Relaxed structures from a DFT study of the reaction Al (adatom) + Si (top layer) → Al (top layer) + Si (adatom) (an adatom's exchange into the top layer) on clean Si(001)-2×1, strained by +3.0% in its plane

They can include metastable forms and reference structures, such as a clean host or a free molecule. Learned potentials proposed many of the starting structures, and made any amorphous part.

A slab (AlH32Si112, net moment 1 μB), relaxed in r2SCAN+rVV10 with the first 64 atoms held:
145
Lattice="15.836 0 0 0 15.836 0 0 0 25" pbc="T T F"
H 1.98 0.826 6
H 5.939 0.826 6
H 9.898 0.826 6
H 13.857 0.826 6
H 1.98 3.134 6
H 5.939 3.134 6
H 9.898 3.134 6
H 13.857 3.134 6
H 1.98 4.785 6
H 5.939 4.785 6
H 9.898 4.785 6
H 13.857 4.785 6
H 1.98 7.093 6
H 5.939 7.093 6
H 9.898 7.093 6
H 13.857 7.093 6
H 1.98 8.743 6
H 5.939 8.743 6
H 9.898 8.743 6
H 13.857 8.743 6
H 1.98 11.052 6
H 5.939 11.052 6
H 9.898 11.052 6
H 13.857 11.052 6
H 1.98 12.703 6
H 5.939 12.703 6
H 9.898 12.703 6
H 13.857 12.703 6
H 1.98 15.011 6
H 5.939 15.011 6
H 9.898 15.011 6
H 13.857 15.011 6
Si 1.98 1.98 6.942
Si 5.939 1.98 6.942
Si 9.898 1.98 6.942
Si 13.857 1.98 6.942
Si 1.98 5.939 6.942
Si 5.939 5.939 6.942
Si 9.898 5.939 6.942
Si 13.857 5.939 6.942
Si 1.98 9.898 6.942
Si 5.939 9.898 6.942
Si 9.898 9.898 6.942
Si 13.857 9.898 6.942
Si 1.98 13.857 6.942
Si 5.939 13.857 6.942
Si 9.898 13.857 6.942
Si 13.857 13.857 6.942
Si 0 1.98 8.273
Si 3.959 1.98 8.273
Si 7.918 1.98 8.273
Si 11.877 1.98 8.273
Si 0 5.939 8.273
Si 3.959 5.939 8.273
Si 7.918 5.939 8.273
Si 11.877 5.939 8.273
Si 0 9.898 8.273
Si 3.959 9.898 8.273
Si 7.918 9.898 8.273
Si 11.877 9.898 8.273
Si 0 13.857 8.273
Si 3.959 13.857 8.273
Si 7.918 13.857 8.273
Si 11.877 13.857 8.273
Si 15.794 -0.001 9.597
Si 3.999 3.959 9.6
Si 7.892 3.963 9.606
Si 11.911 3.966 9.616
Si 15.817 3.96 9.605
Si 3.968 7.915 9.595
Si 7.875 7.919 9.6
Si 11.921 7.914 9.588
Si 15.804 7.916 9.593
Si 3.994 11.881 9.588
Si 7.892 11.877 9.594
Si 11.943 11.88 9.59
Si 15.829 11.878 9.599
Si 3.971 15.834 9.606
Si 7.865 15.832 9.608
Si 11.89 15.83 9.61
Si 1.955 0 10.844
Si 1.998 3.956 10.841
Si 1.961 7.915 10.844
Si 9.908 7.91 10.806
Si 2.004 11.879 10.841
Si 9.927 11.886 10.798
Si 9.896 3.979 10.861
Si 9.869 15.822 10.854
Si 5.914 -0.001 11.037
Si 5.95 3.953 11.03
Si 13.87 3.961 11.035
Si 5.911 7.908 11.011
Si 13.86 7.913 11.014
Si 5.94 11.893 11.005
Si 13.888 11.879 11.022
Si 13.842 15.833 11.019
Si 9.988 9.901 12.03
Si 1.975 1.979 12.12
Si 9.865 1.983 12.132
Si 1.974 5.935 12.119
Si 9.884 5.975 12.148
Si 1.986 9.898 12.112
Si 9.87 13.824 12.132
Si 1.978 13.856 12.12
Si 5.874 9.903 12.349
Si 5.911 1.977 12.422
Si 13.883 1.972 12.404
Si 5.89 5.941 12.408
Si 13.889 5.948 12.413
Si 13.918 9.893 12.386
Si 5.905 13.851 12.42
Si 13.892 13.855 12.402
Si 8.052 9.906 13.367
Si 0.131 1.884 13.633
Si 8.014 1.899 13.624
Si 11.772 2.001 13.588
Si 3.818 2.07 13.632
Si 3.813 5.841 13.633
Si 0.136 6.037 13.638
Si 7.986 5.962 13.618
Si 11.775 5.957 13.609
Si 0.151 9.803 13.632
Si 11.814 9.895 13.557
Si 3.824 9.993 13.631
Si 3.819 13.763 13.635
Si 11.779 13.803 13.594
Si 0.137 13.947 13.638
Si 8.01 13.911 13.629
Si 2.949 -0.001 14.313
Si 0.995 3.959 14.313
Si 2.956 7.918 14.302
Si 1.009 11.876 14.317
Si 10.818 15.815 14.324
Si 8.747 3.944 14.552
Si 11.037 3.975 14.647
Si 8.681 11.838 14.637
Si 8.708 7.994 14.658
Si 11.115 7.958 14.689
Si 11.091 11.826 14.7
Si 8.602 15.82 14.925
Si 0.721 -0.001 15.002
Si 3.224 3.955 14.997
Si 0.732 7.92 15.01
Si 3.245 11.877 15.009
Al 8.26 9.923 16.135

A slab (AlH32Si112, net moment 1 μB), relaxed in r2SCAN+rVV10 with the first 64 atoms held:
145
Lattice="15.836 0 0 0 15.836 0 0 0 25" pbc="T T F"
H 1.98 0.826 6
H 5.939 0.826 6
H 9.898 0.826 6
H 13.857 0.826 6
H 1.98 3.134 6
H 5.939 3.134 6
H 9.898 3.134 6
H 13.857 3.134 6
H 1.98 4.785 6
H 5.939 4.785 6
H 9.898 4.785 6
H 13.857 4.785 6
H 1.98 7.093 6
H 5.939 7.093 6
H 9.898 7.093 6
H 13.857 7.093 6
H 1.98 8.743 6
H 5.939 8.743 6
H 9.898 8.743 6
H 13.857 8.743 6
H 1.98 11.052 6
H 5.939 11.052 6
H 9.898 11.052 6
H 13.857 11.052 6
H 1.98 12.703 6
H 5.939 12.703 6
H 9.898 12.703 6
H 13.857 12.703 6
H 1.98 15.011 6
H 5.939 15.011 6
H 9.898 15.011 6
H 13.857 15.011 6
Si 1.98 1.98 6.942
Si 5.939 1.98 6.942
Si 9.898 1.98 6.942
Si 13.857 1.98 6.942
Si 1.98 5.939 6.942
Si 5.939 5.939 6.942
Si 9.898 5.939 6.942
Si 13.857 5.939 6.942
Si 1.98 9.898 6.942
Si 5.939 9.898 6.942
Si 9.898 9.898 6.942
Si 13.857 9.898 6.942
Si 1.98 13.857 6.942
Si 5.939 13.857 6.942
Si 9.898 13.857 6.942
Si 13.857 13.857 6.942
Si 0 1.98 8.273
Si 3.959 1.98 8.273
Si 7.918 1.98 8.273
Si 11.877 1.98 8.273
Si 0 5.939 8.273
Si 3.959 5.939 8.273
Si 7.918 5.939 8.273
Si 11.877 5.939 8.273
Si 0 9.898 8.273
Si 3.959 9.898 8.273
Si 7.918 9.898 8.273
Si 11.877 9.898 8.273
Si 0 13.857 8.273
Si 3.959 13.857 8.273
Si 7.918 13.857 8.273
Si 11.877 13.857 8.273
Si 7.88 0.006 9.611
Si 11.888 0.007 9.611
Si 15.779 0.006 9.607
Si 3.993 3.954 9.591
Si 7.896 3.953 9.593
Si 11.936 3.953 9.591
Si 15.821 3.953 9.596
Si 3.974 7.926 9.594
Si 7.877 7.923 9.594
Si 11.906 7.925 9.589
Si 15.799 7.923 9.59
Si 4.022 11.873 9.603
Si 7.903 11.871 9.611
Si 11.907 11.868 9.617
Si 15.82 11.879 9.601
Si 3.969 15.832 9.6
Si 9.923 3.943 10.802
Si 1.994 3.957 10.837
Si 1.962 7.93 10.835
Si 9.893 7.92 10.812
Si 2.012 11.879 10.822
Si 1.951 15.826 10.839
Si 9.882 0.028 10.874
Si 9.899 11.843 10.88
Si 13.821 0.019 11.044
Si 5.941 3.946 11.001
Si 13.884 3.951 11.02
Si 5.917 7.94 11.004
Si 13.853 7.934 11.001
Si 5.971 11.862 11.049
Si 13.874 11.888 11.024
Si 5.914 15.815 11.018
Si 9.944 5.93 12.014
Si 1.947 1.98 12.118
Si 1.965 5.939 12.113
Si 1.992 9.908 12.11
Si 1.98 13.847 12.116
Si 9.879 13.853 12.127
Si 9.889 2.025 12.173
Si 9.89 9.842 12.179
Si 5.924 5.95 12.331
Si 5.925 1.962 12.381
Si 13.884 5.949 12.351
Si 13.884 9.908 12.394
Si 5.929 13.846 12.422
Si 13.856 13.868 12.409
Si 13.821 1.999 12.451
Si 5.945 9.877 12.452
Si 8.051 5.897 13.419
Si 11.792 5.906 13.486
Si 0.1 1.88 13.623
Si 7.999 1.889 13.604
Si 3.84 1.988 13.583
Si 3.86 5.927 13.577
Si 0.112 6.045 13.603
Si 0.133 9.823 13.612
Si 11.799 9.942 13.606
Si 3.836 10.018 13.64
Si 3.831 13.733 13.638
Si 11.751 13.831 13.605
Si 0.117 13.937 13.622
Si 8.027 13.923 13.625
Si 11.726 2.143 13.742
Si 8.039 9.766 13.723
Si 10.838 0.055 14.344
Si 2.928 7.965 14.304
Si 1.021 11.881 14.324
Si 2.92 15.783 14.312
Si 0.818 3.965 14.424
Si 8.864 11.858 14.398
Si 8.538 3.945 14.619
Si 3.105 3.962 14.638
Si 11.178 7.886 14.552
Si 8.825 7.703 14.8
Si 11.114 11.879 14.784
Si 8.614 0.001 14.906
Si 11.029 4.165 14.927
Si 0.707 7.931 14.95
Si 3.248 11.878 15.035
Si 0.701 15.824 14.963
Al 9.244 5.569 16.248

A slab (AlH32Si112, net moment 1 μB), relaxed in r2SCAN+rVV10 with the first 64 atoms held:
145
Lattice="15.836 0 0 0 15.836 0 0 0 25" pbc="T T F"
H 1.98 0.826 6
H 5.939 0.826 6
H 9.898 0.826 6
H 13.857 0.826 6
H 1.98 3.134 6
H 5.939 3.134 6
H 9.898 3.134 6
H 13.857 3.134 6
H 1.98 4.785 6
H 5.939 4.785 6
H 9.898 4.785 6
H 13.857 4.785 6
H 1.98 7.093 6
H 5.939 7.093 6
H 9.898 7.093 6
H 13.857 7.093 6
H 1.98 8.743 6
H 5.939 8.743 6
H 9.898 8.743 6
H 13.857 8.743 6
H 1.98 11.052 6
H 5.939 11.052 6
H 9.898 11.052 6
H 13.857 11.052 6
H 1.98 12.703 6
H 5.939 12.703 6
H 9.898 12.703 6
H 13.857 12.703 6
H 1.98 15.011 6
H 5.939 15.011 6
H 9.898 15.011 6
H 13.857 15.011 6
Si 1.98 1.98 6.942
Si 5.939 1.98 6.942
Si 9.898 1.98 6.942
Si 13.857 1.98 6.942
Si 1.98 5.939 6.942
Si 5.939 5.939 6.942
Si 9.898 5.939 6.942
Si 13.857 5.939 6.942
Si 1.98 9.898 6.942
Si 5.939 9.898 6.942
Si 9.898 9.898 6.942
Si 13.857 9.898 6.942
Si 1.98 13.857 6.942
Si 5.939 13.857 6.942
Si 9.898 13.857 6.942
Si 13.857 13.857 6.942
Si 0 1.98 8.273
Si 3.959 1.98 8.273
Si 7.918 1.98 8.273
Si 11.877 1.98 8.273
Si 0 5.939 8.273
Si 3.959 5.939 8.273
Si 7.918 5.939 8.273
Si 11.877 5.939 8.273
Si 0 9.898 8.273
Si 3.959 9.898 8.273
Si 7.918 9.898 8.273
Si 11.877 9.898 8.273
Si 0 13.857 8.273
Si 3.959 13.857 8.273
Si 7.918 13.857 8.273
Si 11.877 13.857 8.273
Si 3.974 0 9.6
Si 15.788 0.002 9.598
Si 4.002 3.959 9.601
Si 7.902 3.959 9.599
Si 11.934 3.959 9.597
Si 15.819 3.959 9.601
Si 3.974 7.918 9.599
Si 7.874 7.923 9.603
Si 11.889 7.92 9.604
Si 15.789 7.916 9.598
Si 4.015 11.877 9.594
Si 7.899 11.877 9.599
Si 11.926 11.877 9.596
Si 15.823 11.877 9.601
Si 7.874 15.831 9.603
Si 11.89 15.834 9.604
Si 1.997 3.959 10.84
Si 9.925 3.958 10.821
Si 1.957 7.927 10.837
Si 2.012 11.878 10.822
Si 9.918 11.878 10.825
Si 1.956 15.827 10.836
Si 9.875 7.924 10.852
Si 9.875 15.83 10.851
Si 13.835 0.004 11.019
Si 5.957 3.959 11.023
Si 13.88 3.959 11.032
Si 5.917 7.925 11.019
Si 13.835 7.913 11.02
Si 5.957 11.877 11.026
Si 13.877 11.877 11.02
Si 5.918 15.829 11.018
Si 1.958 1.98 12.118
Si 9.903 1.986 12.111
Si 1.96 5.938 12.119
Si 9.904 5.932 12.112
Si 1.984 9.906 12.11
Si 9.883 9.92 12.126
Si 1.984 13.848 12.112
Si 9.883 13.835 12.125
Si 5.955 1.973 12.395
Si 13.846 1.975 12.413
Si 5.954 5.945 12.394
Si 13.846 5.942 12.413
Si 5.924 9.897 12.407
Si 13.872 9.895 12.393
Si 5.925 13.857 12.407
Si 13.872 13.86 12.393
Si 0.107 1.873 13.616
Si 8.044 1.897 13.62
Si 3.854 1.988 13.585
Si 11.75 2.092 13.628
Si 11.751 5.824 13.628
Si 3.855 5.927 13.587
Si 0.107 6.042 13.617
Si 8.044 6.018 13.619
Si 0.124 9.819 13.615
Si 8.025 9.852 13.596
Si 11.775 9.939 13.59
Si 3.834 10.02 13.63
Si 3.835 13.736 13.632
Si 11.775 13.816 13.59
Si 0.124 13.936 13.617
Si 8.027 13.905 13.597
Si 10.865 0.024 14.3
Si 8.941 3.958 14.327
Si 10.868 7.894 14.3
Si 2.926 7.969 14.308
Si 1.022 11.878 14.315
Si 2.925 15.784 14.31
Si 0.814 3.957 14.424
Si 3.101 3.958 14.639
Si 8.597 11.878 14.673
Si 11.101 11.878 14.791
Si 8.647 7.94 14.889
Si 8.644 15.813 14.897
Si 11.165 3.959 15.012
Si 0.706 7.933 14.96
Si 3.248 11.878 15.027
Si 0.704 15.821 14.963
Al 9.745 11.884 16.877

A slab (AlH32Si112, net moment 1 μB), relaxed in r2SCAN+rVV10 with the first 64 atoms held:
145
Lattice="15.836 0 0 0 15.836 0 0 0 25" pbc="T T F"
H 1.98 0.826 6
H 5.939 0.826 6
H 9.898 0.826 6
H 13.857 0.826 6
H 1.98 3.134 6
H 5.939 3.134 6
H 9.898 3.134 6
H 13.857 3.134 6
H 1.98 4.785 6
H 5.939 4.785 6
H 9.898 4.785 6
H 13.857 4.785 6
H 1.98 7.093 6
H 5.939 7.093 6
H 9.898 7.093 6
H 13.857 7.093 6
H 1.98 8.743 6
H 5.939 8.743 6
H 9.898 8.743 6
H 13.857 8.743 6
H 1.98 11.052 6
H 5.939 11.052 6
H 9.898 11.052 6
H 13.857 11.052 6
H 1.98 12.703 6
H 5.939 12.703 6
H 9.898 12.703 6
H 13.857 12.703 6
H 1.98 15.011 6
H 5.939 15.011 6
H 9.898 15.011 6
H 13.857 15.011 6
Si 1.98 1.98 6.942
Si 5.939 1.98 6.942
Si 9.898 1.98 6.942
Si 13.857 1.98 6.942
Si 1.98 5.939 6.942
Si 5.939 5.939 6.942
Si 9.898 5.939 6.942
Si 13.857 5.939 6.942
Si 1.98 9.898 6.942
Si 5.939 9.898 6.942
Si 9.898 9.898 6.942
Si 13.857 9.898 6.942
Si 1.98 13.857 6.942
Si 5.939 13.857 6.942
Si 9.898 13.857 6.942
Si 13.857 13.857 6.942
Si 0 1.98 8.273
Si 3.959 1.98 8.273
Si 7.918 1.98 8.273
Si 11.877 1.98 8.273
Si 0 5.939 8.273
Si 3.959 5.939 8.273
Si 7.918 5.939 8.273
Si 11.877 5.939 8.273
Si 0 9.898 8.273
Si 3.959 9.898 8.273
Si 7.918 9.898 8.273
Si 11.877 9.898 8.273
Si 0 13.857 8.273
Si 3.959 13.857 8.273
Si 7.918 13.857 8.273
Si 11.877 13.857 8.273
Si 4 0 9.596
Si 7.909 0.002 9.598
Si 3.972 3.959 9.6
Si 7.864 3.959 9.594
Si 11.895 3.959 9.603
Si 15.78 3.959 9.598
Si 4.001 7.918 9.596
Si 7.909 7.917 9.598
Si 11.925 7.922 9.609
Si 15.813 7.921 9.61
Si 3.978 11.877 9.592
Si 7.875 11.877 9.59
Si 11.904 11.877 9.598
Si 15.781 11.877 9.596
Si 11.927 15.833 9.608
Si 15.814 15.833 9.61
Si 1.95 3.958 10.824
Si 9.869 3.958 10.82
Si 1.998 7.925 10.843
Si 9.92 7.924 10.849
Si 1.955 11.877 10.814
Si 9.886 11.877 10.816
Si 1.998 15.828 10.842
Si 9.922 15.831 10.848
Si 5.96 0.026 11.001
Si 5.915 3.958 11.022
Si 13.836 3.958 11.037
Si 5.96 7.893 11.001
Si 13.874 7.926 11.05
Si 5.925 11.877 11.004
Si 13.842 11.878 11.04
Si 13.874 15.829 11.05
Si 1.982 1.982 12.113
Si 9.89 1.986 12.114
Si 1.982 5.934 12.112
Si 9.887 5.932 12.112
Si 1.996 9.918 12.111
Si 9.916 9.919 12.115
Si 1.997 13.835 12.111
Si 9.918 13.836 12.112
Si 5.945 1.987 12.407
Si 13.861 1.979 12.429
Si 5.945 5.93 12.406
Si 13.863 5.938 12.428
Si 5.932 9.877 12.353
Si 13.849 9.914 12.443
Si 13.846 13.842 12.444
Si 5.932 13.878 12.354
Si 8.013 9.952 13.548
Si 8.014 13.805 13.546
Si 3.849 1.89 13.611
Si 11.749 1.896 13.625
Si 0.137 2.075 13.634
Si 8.038 2.093 13.624
Si 0.138 5.842 13.633
Si 8.038 5.823 13.623
Si 3.848 6.026 13.609
Si 11.748 6.013 13.619
Si 3.854 9.856 13.561
Si 0.142 9.961 13.638
Si 0.141 13.795 13.638
Si 3.854 13.899 13.561
Si 11.726 9.874 13.654
Si 11.723 13.887 13.654
Si 1.057 0.012 14.326
Si 8.904 0.016 14.308
Si 2.965 3.958 14.328
Si 10.842 3.954 14.329
Si 1.055 7.907 14.325
Si 8.891 7.903 14.313
Si 11.001 11.88 14.699
Si 0.962 11.878 14.81
Si 3.454 11.878 14.774
Si 3.285 7.948 14.902
Si 11.114 7.925 14.893
Si 8.527 11.879 14.881
Si 3.288 15.805 14.909
Si 11.124 15.827 14.92
Si 0.743 3.959 14.979
Si 8.617 3.958 15.01
Al 5.977 11.887 15.322

A slab (AlH32Si112, net moment 1 μB), relaxed in r2SCAN+rVV10 with the first 64 atoms held:
145
Lattice="15.836 0 0 0 15.836 0 0 0 22.5" pbc="T T F"
H 1.98 0.826 6
H 5.939 0.826 6
H 9.898 0.826 6
H 13.857 0.826 6
H 1.98 3.134 6
H 5.939 3.134 6
H 9.898 3.134 6
H 13.857 3.134 6
H 1.98 4.785 6
H 5.939 4.785 6
H 9.898 4.785 6
H 13.857 4.785 6
H 1.98 7.093 6
H 5.939 7.093 6
H 9.898 7.093 6
H 13.857 7.093 6
H 1.98 8.743 6
H 5.939 8.743 6
H 9.898 8.743 6
H 13.857 8.743 6
H 1.98 11.052 6
H 5.939 11.052 6
H 9.898 11.052 6
H 13.857 11.052 6
H 1.98 12.703 6
H 5.939 12.703 6
H 9.898 12.703 6
H 13.857 12.703 6
H 1.98 15.011 6
H 5.939 15.011 6
H 9.898 15.011 6
H 13.857 15.011 6
Si 1.98 1.98 6.943
Si 5.939 1.98 6.943
Si 9.898 1.98 6.943
Si 13.857 1.98 6.943
Si 1.98 5.939 6.943
Si 5.939 5.939 6.943
Si 9.898 5.939 6.943
Si 13.857 5.939 6.943
Si 1.98 9.898 6.943
Si 5.939 9.898 6.943
Si 9.898 9.898 6.943
Si 13.857 9.898 6.943
Si 1.98 13.857 6.943
Si 5.939 13.857 6.943
Si 9.898 13.857 6.943
Si 13.857 13.857 6.943
Si 0 1.98 8.273
Si 3.959 1.98 8.273
Si 7.918 1.98 8.273
Si 11.877 1.98 8.273
Si 0 5.939 8.273
Si 3.959 5.939 8.273
Si 7.918 5.939 8.273
Si 11.877 5.939 8.273
Si 0 9.898 8.273
Si 3.959 9.898 8.273
Si 7.918 9.898 8.273
Si 11.877 9.898 8.273
Si 0 13.857 8.273
Si 3.959 13.857 8.273
Si 7.918 13.857 8.273
Si 11.877 13.857 8.273
Si 7.88 0.006 9.611
Si 11.888 0.007 9.611
Si 15.779 0.006 9.608
Si 3.993 3.955 9.592
Si 7.896 3.953 9.593
Si 11.935 3.953 9.591
Si 15.821 3.953 9.596
Si 3.974 7.926 9.594
Si 7.876 7.923 9.594
Si 11.906 7.926 9.589
Si 15.799 7.923 9.59
Si 4.021 11.873 9.603
Si 7.903 11.87 9.611
Si 11.907 11.868 9.616
Si 15.82 11.879 9.601
Si 3.97 15.832 9.6
Si 9.923 3.944 10.802
Si 1.994 3.957 10.837
Si 1.962 7.93 10.835
Si 9.892 7.921 10.812
Si 2.012 11.879 10.822
Si 1.952 15.826 10.839
Si 9.883 0.029 10.873
Si 9.899 11.845 10.878
Si 13.822 0.019 11.044
Si 5.941 3.947 11.002
Si 13.884 3.95 11.019
Si 5.916 7.94 11.004
Si 13.853 7.934 11.001
Si 5.97 11.862 11.049
Si 13.874 11.888 11.023
Si 5.914 15.815 11.018
Si 9.944 5.93 12.014
Si 1.948 1.98 12.118
Si 1.965 5.939 12.113
Si 1.992 9.909 12.11
Si 1.981 13.847 12.116
Si 9.88 13.855 12.126
Si 9.89 2.025 12.171
Si 9.889 9.845 12.178
Si 13.886 5.949 12.35
Si 5.924 5.951 12.332
Si 5.927 1.961 12.382
Si 13.885 9.908 12.393
Si 5.929 13.846 12.422
Si 13.857 13.867 12.409
Si 13.822 1.999 12.451
Si 5.943 9.877 12.452
Si 8.053 5.896 13.421
Si 11.795 5.904 13.485
Si 0.101 1.881 13.624
Si 8.003 1.884 13.605
Si 3.84 1.987 13.583
Si 3.859 5.928 13.578
Si 0.113 6.044 13.603
Si 0.133 9.823 13.613
Si 11.799 9.946 13.605
Si 3.834 10.018 13.641
Si 3.831 13.733 13.639
Si 11.752 13.832 13.604
Si 0.118 13.937 13.622
Si 8.028 13.926 13.625
Si 11.728 2.141 13.739
Si 8.037 9.766 13.723
Si 10.837 0.054 14.347
Si 2.925 7.966 14.305
Si 1.021 11.881 14.324
Si 2.92 15.783 14.313
Si 0.814 3.965 14.432
Si 8.868 11.857 14.394
Si 11.172 7.887 14.531
Si 8.537 3.942 14.62
Si 3.104 3.962 14.635
Si 8.823 7.705 14.8
Si 11.118 11.881 14.789
Si 8.612 -0.001 14.919
Si 11.027 4.163 14.923
Si 0.705 7.93 14.953
Si 3.248 11.877 15.038
Si 0.701 15.824 14.965
Al 9.246 5.568 16.247

A slab (AlH32Si112, net moment 1 μB), relaxed in r2SCAN+rVV10 with the first 64 atoms held:
145
Lattice="15.836 0 0 0 15.836 0 0 0 22.5" pbc="T T F"
H 1.98 0.826 6
H 5.939 0.826 6
H 9.898 0.826 6
H 13.857 0.826 6
H 1.98 3.134 6
H 5.939 3.134 6
H 9.898 3.134 6
H 13.857 3.134 6
H 1.98 4.785 6
H 5.939 4.785 6
H 9.898 4.785 6
H 13.857 4.785 6
H 1.98 7.093 6
H 5.939 7.093 6
H 9.898 7.093 6
H 13.857 7.093 6
H 1.98 8.743 6
H 5.939 8.743 6
H 9.898 8.743 6
H 13.857 8.743 6
H 1.98 11.052 6
H 5.939 11.052 6
H 9.898 11.052 6
H 13.857 11.052 6
H 1.98 12.703 6
H 5.939 12.703 6
H 9.898 12.703 6
H 13.857 12.703 6
H 1.98 15.011 6
H 5.939 15.011 6
H 9.898 15.011 6
H 13.857 15.011 6
Si 1.98 1.98 6.943
Si 5.939 1.98 6.943
Si 9.898 1.98 6.943
Si 13.857 1.98 6.943
Si 1.98 5.939 6.943
Si 5.939 5.939 6.943
Si 9.898 5.939 6.943
Si 13.857 5.939 6.943
Si 1.98 9.898 6.943
Si 5.939 9.898 6.943
Si 9.898 9.898 6.943
Si 13.857 9.898 6.943
Si 1.98 13.857 6.943
Si 5.939 13.857 6.943
Si 9.898 13.857 6.943
Si 13.857 13.857 6.943
Si 0 1.98 8.273
Si 3.959 1.98 8.273
Si 7.918 1.98 8.273
Si 11.877 1.98 8.273
Si 0 5.939 8.273
Si 3.959 5.939 8.273
Si 7.918 5.939 8.273
Si 11.877 5.939 8.273
Si 0 9.898 8.273
Si 3.959 9.898 8.273
Si 7.918 9.898 8.273
Si 11.877 9.898 8.273
Si 0 13.857 8.273
Si 3.959 13.857 8.273
Si 7.918 13.857 8.273
Si 11.877 13.857 8.273
Si 7.87 0.002 9.598
Si 11.899 0.001 9.595
Si 15.783 0.006 9.605
Si 3.988 3.951 9.589
Si 7.897 3.959 9.6
Si 11.923 3.959 9.6
Si 15.818 3.953 9.594
Si 3.976 7.925 9.596
Si 7.88 7.92 9.605
Si 11.89 7.92 9.607
Si 15.797 7.923 9.588
Si 4.021 11.878 9.595
Si 7.911 11.872 9.614
Si 11.913 11.869 9.614
Si 15.826 11.882 9.596
Si 3.971 15.834 9.601
Si 9.885 0.008 10.823
Si 1.99 3.956 10.835
Si 9.915 3.972 10.837
Si 1.961 7.933 10.833
Si 2.016 11.882 10.819
Si 1.953 15.827 10.839
Si 9.879 7.905 10.864
Si 9.915 11.835 10.885
Si 13.825 0.016 11.037
Si 5.933 3.939 10.997
Si 13.88 3.957 11.016
Si 5.919 7.943 11.01
Si 13.854 7.941 11
Si 5.964 11.872 11.032
Si 13.885 11.895 11.013
Si 5.916 15.817 11.02
Si 1.949 1.98 12.119
Si 9.871 1.988 12.106
Si 1.957 5.94 12.107
Si 9.908 5.932 12.147
Si 1.995 9.912 12.107
Si 1.984 13.849 12.115
Si 9.883 13.857 12.11
Si 9.901 9.849 12.218
Si 5.893 5.937 12.321
Si 13.896 5.953 12.348
Si 5.945 1.958 12.392
Si 13.827 1.998 12.435
Si 5.947 9.904 12.43
Si 13.893 9.926 12.382
Si 5.934 13.848 12.419
Si 13.861 13.869 12.404
Si 7.941 5.801 13.531
Si 8.049 1.812 13.599
Si 0.099 1.88 13.624
Si 3.846 1.986 13.584
Si 3.842 5.926 13.569
Si 0.115 6.05 13.602
Si 11.847 5.984 13.556
Si 0.136 9.83 13.603
Si 3.842 10.026 13.629
Si 11.837 9.95 13.617
Si 3.836 13.737 13.637
Si 11.756 13.815 13.598
Si 0.121 13.939 13.62
Si 8.036 13.938 13.622
Si 11.7 2.086 13.664
Si 7.994 9.795 13.739
Si 10.8 0.017 14.348
Si 2.929 7.974 14.294
Si 1.025 11.885 14.321
Si 8.915 11.866 14.3
Si 2.919 15.784 14.313
Si 0.807 3.966 14.43
Si 8.525 3.86 14.645
Si 3.097 3.96 14.632
Al 8.97 7.683 14.713
Si 11.11 4.12 14.827
Si 11.39 7.944 14.754
Si 11.144 11.884 14.826
Si 0.71 7.94 14.944
Si 3.252 11.879 15.031
Si 0.699 15.824 14.968
Si 8.582 15.803 15.007
Si 9.549 5.124 16.254
